Relaxed point defects in InTa7O19 (P-6c2)

Each is one defect in a periodic cell, named by the atoms that it adds and removes. Nearby atoms may have rearranged, and its site needn't be the most stable one. Unless it was free, the lattice is the bulk crystal's, which may come from another functional.

O in place of one Ta atom (In6O115Ta41, charge -3), loosely relaxed in r2SCAN:
162
Lattice="9.2849 5.3606 0 0 10.7213 0 0 0 20.0114" pbc="T T T"
Ta 6.185 3.623 0.023
In 3.208 5.423 0.011
In 5.856 10.907 0.02
In 9.283 15.955 0.004
O 7.838 10.563 0.909
O 2.263 3.895 1.065
O 5.12 4.904 1.15
O 8.408 6.786 1.086
O 2.624 7.326 1.144
O 4.633 9.318 1.115
O 5.523 12.774 1.118
O 7.833 14.568 1.135
O 1.905 10.064 1.151
O 6.134 10.733 2.716
O 9.282 8.922 2.757
O 1.492 1.741 2.942
Ta 1.997 3.707 2.855
O 3.139 5.393 2.95
Ta 8.463 7.115 2.874
O 0.734 5.749 2.958
O 4.806 7.187 3.018
O 6.999 8.572 3.034
O 0.007 10.623 2.954
Ta 2.153 7.104 3.103
O 0.68 8.344 3.059
Ta 5.049 9.106 3.112
Ta 1.973 10.549 3.124
Ta 8.109 10.488 3.086
O 3.843 11.141 3.083
O 7.68 12.46 3.078
O 3.817 2.999 3.194
Ta 5.117 5.28 3.162
O 6.982 5.789 3.206
Ta 5.309 12.516 3.172
Ta 8.127 14.413 3.156
O 6.155 3.572 3.276
O 3.067 8.876 3.298
O 1.921 3.953 4.937
O 2.416 6.984 5.008
O 8.654 7.047 4.956
O 5.11 9.373 5.004
O 1.741 10.436 5.022
O 7.991 10.411 4.967
O 4.843 5.106 5.052
O 5.575 12.301 5.05
O 8.182 14.625 5.056
Ta 1.966 3.754 6.762
Ta 8.462 7.124 6.784
O 3.113 8.933 6.76
O 9.276 8.932 6.84
O 6.199 14.267 6.825
O 1.543 1.787 6.889
O 3.854 3.11 6.938
Ta 5.09 5.201 6.919
O 0.783 5.796 6.92
Ta 2.257 7.142 6.88
O 6.951 8.439 6.92
Ta 5.104 9.061 6.886
Ta 1.981 10.585 6.895
Ta 8.173 10.567 6.909
Ta 5.304 12.504 6.926
Ta 8.188 14.427 6.934
O 6.967 5.801 6.961
O 4.651 7.135 6.967
O 0.781 8.455 6.999
O 3.843 11.202 6.996
O 7.8 12.486 6.99
O 3.095 5.351 7.272
O 0.007 10.71 7.278
O 6.192 10.711 7.253
O 1.666 3.888 8.896
O 5.067 4.826 8.931
O 2.556 7.335 8.907
O 8.762 7.323 8.905
O 4.766 9.248 8.894
O 2.005 10.211 8.905
O 8.167 10.209 8.906
O 5.657 12.668 8.929
O 7.853 14.612 8.935
In 0.012 0.064 10.007
Ta 0.059 3.537 10.016
In 3.045 5.322 9.988
Ta 3.103 8.928 9.992
In 6.229 10.697 10.012
Ta 6.199 14.293 10.036
O 0.575 1.961 11.111
O 4.523 3.897 11.117
O 1.159 4.836 11.117
O 7.313 4.855 11.099
O 3.646 7.312 11.085
O 1.433 9.272 11.075
O 7.628 9.265 11.108
O 4.243 10.204 11.078
O 6.745 12.691 11.112
O 0.009 10.719 12.746
O 6.199 10.73 12.739
O 3.118 5.363 12.808
O 5.491 5.89 12.993
O 4.639 12.492 13.036
O 8.511 13.83 13.041
O 2.332 3.096 13.11
Ta 4.185 3.679 13.118
Ta 7.327 5.22 13.124
O 1.501 7.137 13.051
Ta 4.01 7.141 13.086
O 7.768 7.166 13.102
O 5.458 8.507 13.056
Ta 1.115 9.053 13.087
Ta 7.345 9.119 13.123
Ta 4.215 10.555 13.103
O 2.348 11.185 13.072
O 8.506 11.16 13.112
Ta 7.048 12.503 13.137
O 0.022 3.577 13.151
O 6.188 3.587 13.222
Ta 1.153 5.198 13.236
O 3.106 8.92 13.154
Ta 0.837 1.764 13.253
O 4.218 3.978 14.99
O 7.54 5.118 14.994
O 3.821 7.07 14.966
O 1.113 9.335 14.951
O 4.497 10.444 14.976
O 6.806 12.352 15.013
O 0.652 1.732 15.079
O 1.3 5.044 15.065
O 7.385 9.32 15.062
O 6.197 3.623 16.72
O 1.501 7.155 16.799
O 3.101 8.944 16.763
Ta 1.107 9.027 16.845
O 2.381 11.244 16.83
Ta 4.204 3.734 16.89
Ta 7.336 5.256 16.903
Ta 4.019 7.186 16.868
Ta 7.36 9.173 16.947
Ta 4.181 10.595 16.859
O 4.623 12.543 16.949
Ta 7.019 12.53 16.912
O 3.181 5.418 17.034
O 5.53 5.96 16.957
O 7.814 7.196 17.035
O 5.467 8.544 16.975
O 8.457 11.121 16.999
O 8.522 13.766 16.978
O 2.319 3.193 17.069
Ta 1.157 5.22 17.142
O 0.008 10.673 17.063
Ta 0.853 1.791 17.172
O 0.004 3.605 17.335
O 6.15 10.77 17.255
O 4.608 4.044 18.861
O 7.348 4.782 18.876
O 1.449 5.431 18.925
O 3.689 7.363 18.881
O 1.411 9.193 18.868
O 4.092 10.27 18.902
O 6.622 12.762 18.9
O 0.862 1.445 18.958
O 7.149 9.355 19.121
Ta 3.051 8.905 19.988
O 8.331 9.574 19.967

O in place of one Ta atom (In6O115Ta41, charge -5), loosely relaxed in r2SCAN:
162
Lattice="9.2849 5.3606 0 0 10.7213 0 0 0 20.0114" pbc="T T T"
Ta 6.173 3.606 0.038
In 3.158 5.392 0.018
In 9.279 15.982 0.028
In 6.021 10.829 0.051
O 8.039 11.211 0.872
O 2.231 3.881 1.121
O 8.498 6.857 1.13
O 2.635 7.312 1.12
O 4.655 9.269 1.08
O 8.48 9.811 1.067
O 1.933 10.059 1.128
O 5.543 12.771 1.11
O 7.831 14.57 1.145
O 5.116 4.9 1.151
O 6.197 10.701 2.571
O 1.566 1.683 2.907
Ta 2.046 3.631 2.925
O 0.782 5.809 2.919
Ta 8.473 7.132 2.941
Ta 8.215 10.527 2.862
O 0.012 10.621 2.938
O 3.16 5.349 2.971
O 4.749 7.176 3.007
O 6.989 8.501 3.019
Ta 2.236 7.097 3.089
O 0.743 8.385 3.083
Ta 5.09 9.109 3.085
Ta 1.974 10.496 3.111
O 3.911 11.079 3.077
O 3.855 2.935 3.201
O 0.078 3.515 3.217
Ta 5.136 5.275 3.167
O 6.982 5.806 3.209
Ta 5.367 12.468 3.165
O 7.673 12.494 3.191
Ta 8.142 14.396 3.178
O 6.159 3.57 3.254
O 3.106 8.874 3.286
O 7.981 10.453 4.91
O 2.057 3.954 4.983
O 8.68 6.923 4.998
O 2.453 6.977 5.005
O 5.131 9.369 4.979
O 1.759 10.431 5.017
O 5.576 12.287 5.049
O 4.877 5.102 5.062
O 8.179 14.663 5.072
O 3.104 8.912 6.74
O 0.024 3.543 6.785
Ta 1.999 3.739 6.801
Ta 8.471 7.111 6.809
Ta 8.156 10.515 6.756
O 6.203 14.278 6.826
O 1.582 1.769 6.911
Ta 5.107 5.224 6.934
O 0.782 5.774 6.881
Ta 2.233 7.114 6.871
O 6.982 8.477 6.859
Ta 5.089 9.079 6.865
Ta 2.001 10.585 6.889
Ta 5.351 12.497 6.932
Ta 8.191 14.4 6.946
O 3.872 3.069 6.983
O 6.97 5.817 7.004
O 4.694 7.148 6.954
O 0.761 8.407 6.995
O 3.887 11.154 6.975
O 7.756 12.473 6.971
O 3.116 5.353 7.282
O 0.025 10.686 7.288
O 6.205 10.693 7.26
O 1.669 3.9 8.902
O 5.077 4.83 8.934
O 2.552 7.337 8.887
O 8.759 7.319 8.901
O 4.771 9.216 8.882
O 2.039 10.205 8.887
O 8.184 10.181 8.87
O 5.668 12.654 8.936
O 7.856 14.603 8.941
In 0.004 0.077 10.011
Ta 0.01 3.578 10.019
In 3.032 5.317 9.991
Ta 3.11 8.926 9.979
In 6.273 10.67 9.985
Ta 6.196 14.289 10.048
O 1.408 9.278 11.043
O 4.247 10.21 11.048
O 0.548 1.965 11.102
O 4.507 3.885 11.102
O 1.133 4.859 11.103
O 7.291 4.867 11.093
O 3.641 7.293 11.057
O 7.621 9.29 11.101
O 6.755 12.694 11.109
O 9.274 5.361 12.73
O 3.103 5.361 12.768
O 6.188 10.737 12.76
O 5.461 5.875 13.007
O 1.504 7.147 13.027
O 5.429 8.497 13.036
O 2.319 11.186 13.03
O 4.606 12.506 13.017
O 8.507 13.841 13.029
O 2.311 3.115 13.112
O 0.002 3.587 13.144
Ta 4.176 3.696 13.118
Ta 7.313 5.228 13.129
Ta 3.985 7.149 13.066
O 7.752 7.161 13.112
O 3.092 8.93 13.088
Ta 1.108 9.07 13.068
Ta 4.201 10.572 13.072
O 8.508 11.181 13.132
Ta 7.052 12.506 13.13
Ta 0.812 1.775 13.225
O 6.175 3.589 13.2
Ta 1.141 5.199 13.225
Ta 7.318 9.127 13.234
O 3.736 7.057 14.935
O 1.12 9.328 14.936
O 4.391 10.447 14.941
O 0.629 1.701 15.049
O 4.196 3.977 14.988
O 1.304 5.075 15.048
O 7.516 5.117 14.996
O 6.808 12.409 14.994
O 7.319 9.315 15.06
O 6.171 3.616 16.729
O 1.461 7.154 16.808
Ta 3.982 7.182 16.834
O 5.404 8.497 16.842
O 3.062 8.945 16.773
Ta 1.076 9.03 16.841
Ta 4.149 10.597 16.845
O 2.354 11.26 16.81
Ta 4.188 3.752 16.9
Ta 7.315 5.233 16.917
O 5.469 5.906 16.933
Ta 6.988 12.523 16.913
O 8.488 13.803 16.945
O 3.129 5.413 17.045
O 6.107 10.776 17.04
O 4.586 12.554 16.952
O 9.279 16.042 17.037
Ta 0.839 1.796 17.136
O 2.308 3.189 17.086
Ta 1.102 5.219 17.128
O 7.754 7.152 17.123
O 9.265 8.951 17.093
O 8.438 11.163 17.082
Ta 7.283 9.128 17.154
O 0.824 1.465 18.933
O 4.578 4.033 18.879
O 7.341 4.781 18.889
O 1.397 5.341 18.926
O 3.663 7.351 18.854
O 1.398 9.211 18.854
O 6.989 9.357 18.948
O 4.116 10.259 18.869
O 6.592 12.761 18.871
Ta 3.078 8.909 19.949

O in place of one Ta atom (In6O115Ta41, charge +2, atomic moments summing to 0.9 μB), loosely relaxed in r2SCAN:
162
Lattice="9.2849 5.3606 0 0 10.7213 0 0 0 20.0114" pbc="T T T"
Ta 6.16 3.609 0.008
O 8.205 9.567 0.001
In 9.231 15.759 0.148
O 7.887 10.618 0.792
O 8.597 6.837 1.013
O 5.144 4.958 1.144
O 4.643 9.344 1.096
O 1.913 10.117 1.13
O 5.459 12.792 1.136
O 7.802 14.523 1.15
O 2.617 7.369 1.161
O 2.471 4.587 1.588
O 0.073 3.623 2.659
O 3.079 5.289 2.731
O 6.188 10.728 2.657
Ta 8.52 7.163 2.828
O 9.277 15.994 2.893
O 1.457 1.704 3
O 4.784 7.198 2.995
O 7.039 8.567 2.982
Ta 5.221 5.371 3.127
O 0.646 5.888 3.089
Ta 2.077 7.139 3.105
O 0.729 8.482 3.076
Ta 5.058 9.145 3.125
O 3.872 11.076 3.094
O 7.664 12.477 3.114
O 6.105 3.574 3.249
O 7.043 5.799 3.163
Ta 1.954 10.449 3.168
Ta 8.124 10.499 3.184
Ta 5.347 12.47 3.194
Ta 8.082 14.434 3.194
O 3.756 2.881 3.276
Ta 1.999 3.525 3.27
O 3.094 8.857 3.333
O 8.688 7.123 4.915
O 1.848 3.991 5.04
O 4.795 5.144 4.977
O 2.45 6.892 4.956
O 5.183 9.375 4.991
O 8 10.382 5.003
O 1.703 10.454 5.025
O 5.604 12.259 5.049
O 8.17 14.669 5.048
O 3.117 8.903 6.68
Ta 8.488 7.145 6.751
O 6.183 14.286 6.774
O 1.559 1.76 6.903
O 3.836 3.022 6.937
O 0.034 3.583 6.881
Ta 5.121 5.252 6.879
O 6.99 5.824 6.89
Ta 2.244 7.125 6.863
O 0.783 8.477 6.947
O 6.996 8.495 6.926
Ta 5.108 9.084 6.9
Ta 1.995 10.543 6.914
Ta 5.346 12.49 6.935
Ta 8.181 14.435 6.941
Ta 2.018 3.691 6.967
O 0.755 5.851 6.989
O 4.712 7.159 6.956
Ta 8.185 10.562 6.975
O 3.882 11.138 6.981
O 7.756 12.496 6.983
O 3.121 5.346 7.184
O 0.008 10.721 7.261
O 6.208 10.713 7.327
O 1.721 3.894 8.914
O 5.063 4.838 8.883
O 2.57 7.323 8.87
O 8.797 7.336 8.913
O 4.738 9.247 8.898
O 1.975 10.172 8.899
O 8.195 10.251 8.946
O 5.652 12.691 8.933
O 7.85 14.654 8.92
Ta 0.017 3.568 10.006
Ta 6.193 3.596 10.021
In 9.272 5.394 9.974
Ta 3.082 8.917 9.995
In 6.166 10.738 10.009
In 3.061 5.355 10.053
O 0.586 1.938 11.102
O 4.552 3.921 11.112
O 1.135 4.797 11.105
O 7.313 4.829 11.142
O 3.617 7.316 11.093
O 7.604 9.224 11.074
O 1.447 9.281 11.129
O 4.218 10.202 11.087
O 6.741 12.715 11.123
O 3.095 5.35 12.743
O 6.213 10.708 12.714
O 0.021 10.713 12.806
O 7.704 7.129 13.027
O 5.443 8.455 13.02
Ta 7.316 9.047 13.038
O 4.64 12.508 13.02
Ta 0.892 1.778 13.053
O 2.345 3.119 13.106
Ta 4.238 3.716 13.102
O 5.433 5.793 13.069
O 1.552 7.137 13.126
Ta 3.973 7.129 13.076
Ta 1.132 9.056 13.145
Ta 4.235 10.576 13.082
O 2.365 11.211 13.099
O 8.549 11.182 13.076
Ta 7.092 12.479 13.114
O 8.531 13.829 13.074
O 0.003 3.556 13.151
Ta 7.338 5.185 13.16
Ta 1.15 5.178 13.265
O 3.116 8.941 13.251
O 6.216 14.277 13.342
O 0.555 1.761 14.981
O 4.165 4.017 14.988
O 3.764 7.025 14.968
O 7.385 9.327 15.008
O 1.037 9.371 15.047
O 4.573 10.46 14.966
O 6.857 12.266 15.023
O 1.277 5.008 15.099
O 7.642 5.158 15.064
Ta 1.053 1.865 16.744
O 6.258 3.618 16.676
O 2.487 11.39 16.734
Ta 4.311 3.809 16.845
Ta 3.918 7.228 16.818
O 3.051 9.011 16.769
Ta 7.349 9.161 16.824
Ta 4.262 10.573 16.816
Ta 7.235 5.357 16.914
O 5.395 5.845 16.941
O 1.595 7.085 16.855
O 7.588 7.22 16.941
O 5.402 8.574 16.899
Ta 1.052 8.875 16.891
Ta 6.988 12.492 16.886
O 4.731 12.552 16.923
O 2.352 3.25 17.02
O 8.479 11.065 17.034
O 8.536 13.705 17.025
O 3.166 5.413 17.131
Ta 1.151 5.121 17.183
O 0.055 0.056 17.287
O 9.279 8.846 17.341
O 6.186 10.721 17.371
O 0.363 0.933 18.431
O 4.575 4.006 18.888
O 7.308 4.774 18.857
O 3.707 7.427 18.868
O 1.373 9.148 18.875
O 4.03 10.322 18.882
O 6.612 12.755 18.921
O 1.467 5.218 19.003
O 7.138 9.302 19.228
In 3.345 5.569 19.863
Ta 3.052 8.943 20.006
In 5.722 10.994 20.009

O in place of one Ta atom (In6O115Ta41, charge -2, atomic moments summing to 0.9 μB), loosely relaxed in r2SCAN:
162
Lattice="9.2849 5.3606 0 0 10.7213 0 0 0 20.0114" pbc="T T T"
Ta 6.182 3.646 0.031
O 8.214 9.547 0.001
In 5.715 10.994 0.001
In 9.267 15.966 0.027
O 7.903 10.598 0.793
O 2.3 3.886 1.088
O 8.413 6.869 1.072
O 2.6 7.323 1.148
O 4.65 9.33 1.076
O 1.911 10.066 1.135
O 5.482 12.803 1.128
O 7.835 14.589 1.133
O 5.132 4.929 1.155
O 6.191 10.748 2.628
O 0.05 3.615 2.808
O 1.481 1.715 2.922
Ta 2.07 3.644 2.885
O 0.667 5.864 2.936
Ta 8.52 7.158 2.876
O 0.01 10.654 2.905
O 3.154 5.393 2.968
O 4.891 7.229 2.961
O 7.049 8.625 3.031
Ta 5.153 5.36 3.143
Ta 2.119 7.094 3.1
O 0.725 8.466 3.105
Ta 5.069 9.153 3.099
Ta 1.967 10.479 3.132
O 3.888 11.077 3.083
O 7.667 12.495 3.106
O 6.122 3.596 3.243
O 7.042 5.783 3.205
Ta 8.12 10.513 3.197
Ta 5.346 12.505 3.191
Ta 8.106 14.467 3.176
O 3.796 2.901 3.272
O 3.103 8.843 3.28
O 1.896 3.993 4.932
O 4.879 5.15 5.034
O 2.407 6.991 5.002
O 8.654 7.077 4.963
O 5.154 9.374 4.993
O 1.747 10.444 5.02
O 8.003 10.439 5.02
O 5.624 12.281 5.053
O 8.173 14.658 5.063
O 3.125 8.955 6.746
Ta 1.972 3.774 6.751
Ta 8.464 7.139 6.785
O 6.211 14.281 6.821
O 1.556 1.805 6.871
O 3.867 3.13 6.881
Ta 5.096 5.212 6.904
O 0.797 5.812 6.945
Ta 2.276 7.162 6.875
O 9.28 8.949 6.86
Ta 5.117 9.075 6.888
Ta 1.994 10.608 6.901
Ta 5.317 12.52 6.928
Ta 8.201 14.447 6.95
O 6.972 5.813 6.973
O 4.651 7.151 6.959
O 6.956 8.448 6.955
O 0.788 8.466 6.997
Ta 8.195 10.594 7.001
O 3.854 11.224 6.989
O 7.81 12.505 7.013
O 3.105 5.364 7.257
O 0.019 10.728 7.263
O 6.202 10.725 7.261
O 1.69 3.879 8.896
O 5.062 4.826 8.929
O 2.558 7.347 8.902
O 8.788 7.317 8.91
O 4.765 9.269 8.894
O 2.009 10.224 8.9
O 8.186 10.247 8.944
O 5.65 12.678 8.923
O 7.861 14.63 8.94
In 0.013 0.06 10.019
Ta 0.097 3.516 10.013
Ta 6.191 3.581 10.037
In 3.05 5.323 9.992
Ta 3.092 8.93 9.988
In 6.199 10.713 10.015
O 0.592 1.951 11.112
O 4.525 3.884 11.123
O 1.168 4.817 11.11
O 7.298 4.844 11.108
O 3.64 7.309 11.083
O 7.609 9.226 11.073
O 1.438 9.276 11.08
O 4.229 10.203 11.087
O 6.732 12.686 11.113
O 0.005 10.708 12.749
O 6.192 10.713 12.726
O 3.106 5.346 12.79
O 5.472 5.85 13.012
O 1.503 7.131 13.039
O 5.454 8.472 13.025
Ta 7.331 9.079 13.029
O 4.621 12.482 13.041
O 2.325 3.088 13.135
O 0.007 3.566 13.136
Ta 4.182 3.675 13.12
Ta 7.322 5.186 13.136
Ta 3.997 7.121 13.074
O 7.756 7.141 13.082
Ta 1.117 9.049 13.104
Ta 4.206 10.55 13.1
O 2.335 11.166 13.115
O 8.508 11.159 13.078
Ta 7.049 12.483 13.134
O 8.501 13.828 13.057
Ta 1.143 5.19 13.233
O 3.107 8.91 13.18
O 6.181 14.28 13.247
Ta 0.828 1.755 13.261
O 4.214 3.98 14.998
O 7.535 5.116 15.006
O 3.782 7.043 14.957
O 1.087 9.296 14.97
O 7.367 9.302 15.007
O 4.543 10.43 14.972
O 6.814 12.304 15.022
O 0.605 1.73 15.078
O 1.283 5.034 15.056
O 6.232 3.61 16.733
O 1.56 7.104 16.809
Ta 3.95 7.185 16.849
O 3.063 8.961 16.758
Ta 7.343 9.156 16.833
Ta 4.192 10.576 16.838
O 2.429 11.307 16.783
Ta 4.243 3.747 16.889
Ta 7.305 5.295 16.909
O 5.465 5.915 16.927
O 5.428 8.541 16.927
Ta 1.056 8.962 16.864
O 4.685 12.531 16.944
Ta 6.994 12.49 16.919
O 7.736 7.199 17.036
O 8.437 11.054 16.985
O 8.54 13.655 17.019
Ta 0.897 1.757 17.149
O 2.326 3.204 17.081
Ta 1.156 5.154 17.142
O 3.165 5.392 17.082
O 9.284 16.013 17.052
O 9.27 8.911 17.296
O 6.159 10.718 17.36
O 0.859 1.426 18.944
O 4.608 4.036 18.871
O 7.334 4.801 18.869
O 1.378 5.373 18.945
O 3.663 7.356 18.876
O 1.403 9.174 18.854
O 4.038 10.285 18.882
O 6.618 12.753 18.93
O 7.141 9.31 19.214
In 3.188 5.427 20.007
Ta 3.031 8.897 19.987

O in place of one Ta atom (In6O115Ta41, charge -4, atomic moments summing to 0.9 μB), loosely relaxed in r2SCAN:
162
Lattice="9.2849 5.3606 0 0 10.7213 0 0 0 20.0114" pbc="T T T"
Ta 6.174 3.614 0.021
In 3.15 5.38 0.019
In 9.272 15.98 0.029
O 8.16 11.112 0.922
O 8.582 9.826 1.012
O 2.196 3.899 1.148
O 5.122 4.892 1.148
O 8.527 6.872 1.144
O 2.616 7.299 1.125
O 4.633 9.279 1.061
O 1.919 10.044 1.135
O 5.547 12.744 1.09
O 7.834 14.562 1.14
O 6.225 10.699 2.514
O 1.569 1.679 2.915
O 0.759 5.761 2.925
O 0.04 10.6 2.938
Ta 2.076 3.636 2.959
O 3.181 5.373 2.964
Ta 8.533 7.113 2.96
O 4.864 7.195 2.965
O 7.068 8.569 2.987
Ta 8.192 10.481 3.04
Ta 2.182 7.089 3.085
O 0.709 8.344 3.074
Ta 5.101 9.113 3.057
Ta 2.006 10.491 3.108
O 3.937 11.061 3.064
O 3.857 2.91 3.198
O 6.153 3.571 3.227
Ta 5.161 5.305 3.155
O 7.031 5.786 3.207
Ta 5.389 12.463 3.164
O 7.659 12.478 3.207
Ta 8.132 14.407 3.18
O 0.109 3.501 3.299
O 3.117 8.845 3.268
O 7.962 10.467 4.944
O 2.091 3.98 4.999
O 4.892 5.115 5.042
O 8.676 6.9 5.016
O 2.439 6.966 4.99
O 5.168 9.357 4.951
O 1.765 10.426 5.004
O 5.584 12.27 5.039
O 8.189 14.657 5.068
O 0.025 3.549 6.746
O 3.116 8.919 6.701
Ta 2.005 3.736 6.815
Ta 8.464 7.116 6.825
O 6.214 14.275 6.785
O 1.594 1.77 6.905
Ta 5.11 5.218 6.923
O 0.79 5.786 6.899
Ta 2.259 7.124 6.864
O 4.679 7.148 6.929
O 6.978 8.471 6.881
Ta 5.095 9.085 6.852
Ta 8.182 10.53 6.856
Ta 2.004 10.585 6.883
Ta 5.353 12.501 6.93
Ta 8.204 14.405 6.948
O 3.884 3.076 6.983
O 6.967 5.817 7.011
O 0.78 8.423 6.979
O 3.893 11.154 6.953
O 7.778 12.476 6.985
O 3.122 5.354 7.294
O 0.028 10.692 7.305
O 6.209 10.699 7.256
O 1.657 3.902 8.898
O 5.09 4.821 8.921
O 8.772 7.331 8.899
O 2.556 7.354 8.874
O 4.765 9.215 8.866
O 2.058 10.202 8.871
O 8.19 10.185 8.865
O 5.671 12.662 8.924
O 7.851 14.597 8.933
In 0.008 0.072 9.995
In 3.033 5.319 9.977
Ta 3.11 8.927 9.979
In 6.254 10.671 10
Ta 6.194 14.293 10.048
Ta 0.02 3.565 10.068
O 3.635 7.281 11.049
O 1.397 9.289 11.03
O 4.254 10.217 11.038
O 0.558 1.955 11.101
O 4.499 3.895 11.097
O 1.143 4.861 11.103
O 7.297 4.87 11.086
O 7.616 9.295 11.092
O 6.747 12.685 11.103
O 9.269 5.364 12.74
O 3.101 5.363 12.786
O 6.186 10.736 12.76
O 5.466 5.89 12.99
O 1.492 7.146 13.027
O 5.429 8.506 13.041
O 2.315 11.187 13.04
O 4.601 12.503 13.006
O 8.501 13.838 13.02
O 2.304 3.113 13.12
Ta 4.167 3.69 13.112
Ta 7.307 5.234 13.121
Ta 3.989 7.151 13.059
O 7.755 7.168 13.118
O 3.086 8.929 13.056
O 9.284 8.95 13.123
Ta 1.101 9.069 13.06
Ta 4.196 10.57 13.062
O 8.498 11.175 13.148
Ta 7.045 12.51 13.121
Ta 0.804 1.775 13.243
O 6.169 3.593 13.191
Ta 1.139 5.203 13.236
Ta 7.317 9.137 13.259
O 3.734 7.069 14.931
O 1.112 9.326 14.928
O 4.395 10.437 14.933
O 4.199 3.979 14.983
O 7.499 5.12 14.994
O 6.784 12.403 14.989
O 0.61 1.721 15.061
O 1.286 5.065 15.057
O 7.317 9.31 15.088
O 6.164 3.616 16.749
O 1.45 7.154 16.806
Ta 3.968 7.184 16.829
O 3.049 8.947 16.77
Ta 1.06 9.03 16.83
Ta 4.126 10.606 16.821
O 2.336 11.266 16.793
Ta 4.18 3.76 16.891
Ta 7.303 5.241 16.907
O 5.452 5.9 16.923
O 5.397 8.496 16.871
Ta 6.978 12.522 16.895
O 4.569 12.56 16.934
O 8.477 13.802 16.932
O 3.115 5.417 17.045
O 9.266 16.047 17.04
O 2.292 3.198 17.09
Ta 1.092 5.22 17.136
O 9.246 8.955 17.148
O 6.083 10.781 17.076
O 8.422 11.162 17.079
Ta 0.828 1.802 17.151
O 7.735 7.159 17.156
Ta 7.265 9.137 17.189
O 0.831 1.456 18.943
O 4.567 4.028 18.883
O 7.331 4.78 18.888
O 1.383 5.352 18.937
O 3.647 7.345 18.854
O 1.377 9.202 18.853
O 4.057 10.271 18.858
O 6.591 12.742 18.875
O 6.982 9.416 18.998
Ta 3.046 8.892 19.939
In 5.878 10.87 19.987

O in place of one In atom (In5O115Ta42, charge +1), loosely relaxed in r2SCAN:
162
Lattice="9.2849 5.3606 0 0 10.7213 0 0 0 20.0114" pbc="T T T"
In 2.981 5.45 0.008
O 8.074 4.72 0.05
O 7.633 14.475 0.929
O 1.667 4.001 1.134
O 4.921 4.789 1.065
O 2.598 7.322 1.135
O 4.907 9.221 1.102
O 8.136 10.331 1.096
O 5.304 12.59 1.108
O 8.711 7.633 1.167
O 2.283 10.102 1.179
O 9.273 5.361 2.586
O 3.088 5.372 2.827
O 6.2 10.752 2.766
O 1.513 1.773 3.022
O 7.013 5.765 3.022
O 0.719 5.931 3.038
O 4.754 7.148 3.019
O 7.724 12.587 3.046
O 3.83 3.05 3.142
O 6.17 3.58 3.05
Ta 2.002 3.701 3.122
Ta 5.067 5.25 3.104
Ta 2.209 7.167 3.118
Ta 8.477 7.165 3.071
O 6.982 8.478 3.105
O 0.773 8.556 3.052
Ta 5.104 9.1 3.111
Ta 1.963 10.54 3.052
Ta 8.176 10.625 3.1
O 3.871 11.151 3.151
Ta 5.328 12.482 3.215
Ta 8.153 14.545 3.209
O 0.021 3.629 3.332
O 3.131 8.903 3.342
O 2.032 4.027 5.007
O 4.887 5.073 4.982
O 2.467 6.949 5.003
O 8.661 6.954 4.982
O 5.165 9.385 5.017
O 1.7 10.463 4.979
O 7.897 10.537 5.008
O 8.176 14.741 5.021
O 5.593 12.388 5.056
O 0.006 3.585 6.731
O 3.114 8.928 6.745
Ta 1.975 10.568 6.844
O 6.199 14.288 6.801
O 1.548 1.79 6.915
Ta 1.983 3.736 6.89
Ta 5.101 5.237 6.892
Ta 2.244 7.141 6.878
O 4.692 7.15 6.927
Ta 8.46 7.146 6.861
O 0.773 8.479 6.923
Ta 5.102 9.09 6.889
Ta 8.174 10.588 6.888
O 3.843 3.082 6.986
O 0.78 5.818 6.961
O 6.982 5.814 6.955
O 6.975 8.466 6.96
O 3.86 11.178 6.956
Ta 5.305 12.507 6.958
O 7.792 12.521 6.996
Ta 8.176 14.442 6.97
O 3.12 5.362 7.257
O 0.012 10.719 7.278
O 6.199 10.731 7.298
O 1.664 3.921 8.899
O 5.099 4.851 8.896
O 2.564 7.336 8.89
O 8.789 7.342 8.893
O 4.765 9.266 8.906
O 1.988 10.198 8.887
O 8.179 10.196 8.908
O 5.65 12.7 8.931
O 7.877 14.618 8.928
In 0.08 0.046 9.999
Ta 0.015 3.575 10.009
Ta 6.195 3.583 10.002
In 3.07 5.397 9.991
Ta 3.098 8.943 9.997
In 6.212 10.682 10.002
O 0.547 1.974 11.118
O 4.521 3.913 11.072
O 1.136 4.85 11.104
O 7.325 4.884 11.072
O 3.621 7.335 11.099
O 1.461 9.305 11.117
O 7.634 9.274 11.111
O 4.228 10.201 11.103
O 6.748 12.704 11.099
O 0.002 0.012 12.746
O 3.107 5.361 12.738
O 6.206 10.741 12.747
Ta 4.191 3.692 13.045
Ta 7.305 5.225 13.031
O 5.464 5.875 12.997
O 1.542 7.167 13.048
O 5.425 8.497 13.04
O 4.62 12.507 13.019
O 8.521 13.855 13.048
O 2.331 3.105 13.069
Ta 1.13 5.236 13.123
Ta 3.963 7.144 13.118
O 7.738 7.155 13.08
Ta 1.122 9.102 13.149
Ta 7.304 9.091 13.12
Ta 4.223 10.564 13.108
O 2.335 11.185 13.088
O 8.536 11.222 13.08
Ta 7.065 12.521 13.1
Ta 0.849 1.782 13.158
O 0.009 3.592 13.235
O 6.188 3.594 13.164
O 3.105 8.936 13.274
O 0.599 1.596 15.025
O 4.29 3.995 14.953
O 1.397 5.131 14.994
O 7.523 5.062 14.991
O 3.792 6.931 14.993
O 1.058 9.383 15.025
O 7.282 9.382 14.999
O 4.517 10.461 14.989
O 6.804 12.464 15.017
O 0.01 3.628 16.697
O 3.141 8.908 16.655
O 2.338 3.035 16.812
Ta 4.135 3.678 16.781
Ta 7.375 5.16 16.804
Ta 0.819 1.768 16.94
Ta 1.103 5.288 16.895
Ta 4.005 7.116 16.902
O 7.801 7.122 16.946
O 1.529 7.189 16.904
O 5.469 8.437 16.948
Ta 1.15 9.13 16.944
Ta 7.323 9.051 16.883
Ta 4.226 10.543 16.877
O 4.64 12.483 16.864
Ta 7.013 12.51 16.891
O 5.512 5.841 16.971
O 2.303 11.126 16.973
O 8.544 11.31 16.975
O 8.462 13.937 16.973
O 6.145 3.593 17.085
O 3.11 5.34 17.161
O 6.213 10.704 17.177
O 9.269 5.355 17.433
O 0.618 2.28 18.824
O 1.681 9.094 18.833
O 4.172 3.69 18.908
O 1.164 4.995 18.883
O 3.714 7.217 18.893
O 7.651 9.308 18.865
O 4.297 10.153 18.867
O 6.603 12.547 18.958
O 7.077 4.769 19.115
Ta 5.654 3.279 19.967
Ta 0.025 3.632 20.009
Ta 3.155 8.917 20.003
In 6.224 10.568 19.999
